Relaxed surfaces of AlOZr3 (Pm-3m)

Miller indices refer to the conventional cell with roughly a = 4.4 Å. A slab's termination, or an adsorbate's site, needn't be the most stable one. Unless it was free, the lattice is the bulk crystal's, which may come from another functional.

A (100) slab (4 Al, 4 O and 12 Zr atoms), relaxed in PBEsol with the first 10 atoms held:
20
Lattice="4.4006 0 0 0 4.4006 0 0 0 30.4021" pbc="T T F"
Al 0 0 11.901
Zr 2.2 2.2 11.901
Zr 2.2 0 14.101
Zr 0 2.2 14.101
O 2.2 2.2 14.101
Al 0 0 16.301
Zr 2.2 2.2 16.301
Zr 2.2 0 18.502
Zr 0 2.2 18.502
O 2.2 2.2 18.502
Zr 2.2 2.2 7.517
Al 0 0 7.653
O 2.2 2.2 9.661
Zr 2.2 0 9.759
Zr 0 2.2 9.759
Al 0 0 20.705
Zr 2.2 2.2 20.678
Zr 2.2 0 22.663
Zr 0 2.2 22.663
O 2.2 2.2 23.043

A (111) slab (6 Al, 6 O and 18 Zr atoms), relaxed in PBEsol with the first 10 atoms held:
30
Lattice="6.2234 0 0 3.1117 5.3896 0 0 0 28.9738" pbc="T T F"
O 3.112 1.797 12.581
Zr 1.556 0.898 13.852
Zr 4.668 0.898 13.852
Zr 3.112 3.593 13.852
Al 6.223 3.593 13.852
O 0 0 15.122
Al 3.112 1.797 16.392
Zr 6.223 1.797 16.392
Zr 4.668 4.491 16.392
Zr 7.779 4.491 16.392
O 0 0 7.717
Zr 6.223 1.796 8.743
Zr 4.667 4.492 8.743
Zr 7.78 4.492 8.743
Al 3.112 1.797 8.919
O 6.223 3.593 9.994
Al 0 0 11.248
Zr 4.687 2.706 11.349
Zr 7.76 2.706 11.349
Zr 6.223 5.367 11.349
O 6.223 3.593 17.677
Zr 3.112 0.017 18.908
Zr 1.571 2.686 18.908
Zr 4.653 2.686 18.908
Al 0 0 19.025
O 3.112 1.797 20.218
Zr 1.532 0.884 21.42
Zr 4.692 0.884 21.42
Zr 3.112 3.621 21.42
Al 6.223 3.593 21.463

A (110) slab (5 Al, 5 O and 15 Zr atoms), relaxed in PBEsol with the first 13 atoms held:
25
Lattice="4.4006 0 0 0 6.2234 0 0 0 30.5585" pbc="T T F"
Al 0 0 12.168
Zr 0 3.112 12.168
O 2.2 3.112 12.168
Zr 2.2 1.556 13.723
Zr 2.2 4.668 13.723
Zr 0 0 15.279
O 2.2 0 15.279
Al 0 3.112 15.279
Zr 2.2 1.556 16.835
Zr 2.2 4.668 16.835
Al 0 0 18.391
Zr 0 3.112 18.391
O 2.2 3.112 18.391
Zr 2.2 1.692 7.942
O 2.2 6.086 8.954
Zr 0 6.083 9.128
Al 0 2.881 9.235
Zr 2.2 4.468 10.421
Zr 2.2 1.376 10.749
Zr 2.2 1.376 19.81
Zr 2.2 4.468 20.137
Al 0 2.881 21.324
Zr 0 6.083 21.431
O 2.2 6.086 21.604
Zr 2.2 1.692 22.616

A (211) slab (6 Al, 6 O and 18 Zr atoms), relaxed in PBEsol with the first 10 atoms held:
30
Lattice="6.2234 0 0 0 7.6221 0 0 0 24.881" pbc="T T F"
Zr 1.556 2.541 11.093
Zr 4.668 2.541 11.093
O 0 1.27 11.991
Al 0 5.081 11.991
Zr 3.112 5.081 11.991
Zr 1.556 0 12.89
Zr 4.668 0 12.89
Zr 0 2.541 13.788
Al 3.112 2.541 13.788
O 3.112 6.352 13.788
Zr 1.604 0.406 7.975
Zr 4.619 0.406 7.975
Zr 3.112 2.954 8.151
O 0 6.45 8.257
Al 0 2.683 8.515
Zr 1.522 5.235 9.313
Zr 4.702 5.235 9.313
O 3.112 3.818 10.108
Al 3.112 0.012 10.323
Zr 0 7.574 10.292
Zr 1.542 5.039 14.6
Zr 4.682 5.039 14.6
Al 0 7.571 15.459
O 0 3.77 15.602
Zr 3.112 7.404 15.761
Zr 1.533 2.391 16.473
Zr 4.691 2.391 16.473
Al 3.112 4.832 17.117
Zr 0 5.161 17.135
O 3.112 1.262 17.179
